Relaxed point defects in Ti3HfC4 (R-3m)

Each is one defect in a periodic cell, named by the atoms that it adds and removes. Nearby atoms may have rearranged, and its site needn't be the most stable one. Unless it was free, the lattice is the bulk crystal's, which may come from another functional.

One C vacancy (C35Hf9Ti27), relaxed in r2SCAN:
71
Lattice="-1.5624 -0.902 -10.1619 -7.8118 0.902 10.1619 10.9365 6.3142 -20.3238" pbc="T T T"
C 9.364 5.406 -26.796
Hf 7.813 4.511 -25.424
C 6.255 3.611 -24.031
Ti 6.239 5.403 -22.816
Ti 9.373 5.411 -22.773
C 4.686 4.509 -21.566
C 7.825 4.518 -21.536
Ti 6.259 3.614 -20.319
C 4.688 2.706 -19.085
C 3.118 5.412 -19.085
C 6.256 5.412 -19.09
Ti 3.124 1.803 -17.853
Ti 4.684 4.511 -17.855
Ti 1.646 4.464 -17.795
Ti 7.729 4.462 -17.794
C 3.11 3.617 -16.623
C 6.264 3.616 -16.619
C 4.688 6.313 -16.609
C 7.821 6.308 -16.635
Hf 1.562 2.7 -15.23
Hf 4.689 2.707 -15.229
Hf 3.13 5.418 -15.222
Hf 6.242 5.415 -15.238
C 0.002 1.806 -13.869
C 3.125 1.804 -13.871
C 1.561 4.508 -13.873
C 4.684 4.51 -13.875
Ti 1.56 0.9 -12.65
Ti -0.013 3.604 -12.654
Ti 3.135 3.603 -12.647
Ti 6.253 3.61 -12.625
Ti 4.7 6.31 -12.642
C -0.014 -0.008 -11.391
C -1.564 2.705 -11.404
C 1.563 2.722 -11.385
C 4.688 2.706 -11.401
C 3.113 5.42 -11.374
Ti -1.48 -0.854 -10.224
Ti 0.003 1.805 -10.162
Ti 3.123 1.803 -10.164
Ti 1.562 4.415 -10.222
Ti 4.677 4.515 -10.16
C -1.566 0.896 -8.923
C 1.562 0.902 -8.93
C 0.003 3.614 -8.928
C 3.122 3.615 -8.925
Ti -0.01 -0.006 -7.694
Ti -1.563 2.703 -7.693
Ti 1.563 2.716 -7.692
Ti -3.123 0.096 -7.633
C -3.125 1.787 -6.461
C 1.562 4.522 -6.473
C 0 1.805 -6.447
C 3.126 1.805 -6.449
Hf -4.692 0.904 -5.068
Hf -1.555 0.904 -5.06
Hf 1.56 0.9 -5.091
Hf -0.002 3.601 -5.076
C -6.247 0.001 -3.707
C -3.127 0 -3.711
C -0.001 0 -3.715
C -1.564 2.703 -3.713
Ti -3.124 1.815 -2.485
Ti 0.003 1.818 -2.48
C -4.672 0.895 -1.223
C -1.562 0.888 -1.212
Ti -3.207 0.047 -0.06
Ti -6.247 0.002 0
Ti -1.563 2.695 0.001
C -3.121 1.798 1.237
Ti -4.678 0.897 2.47
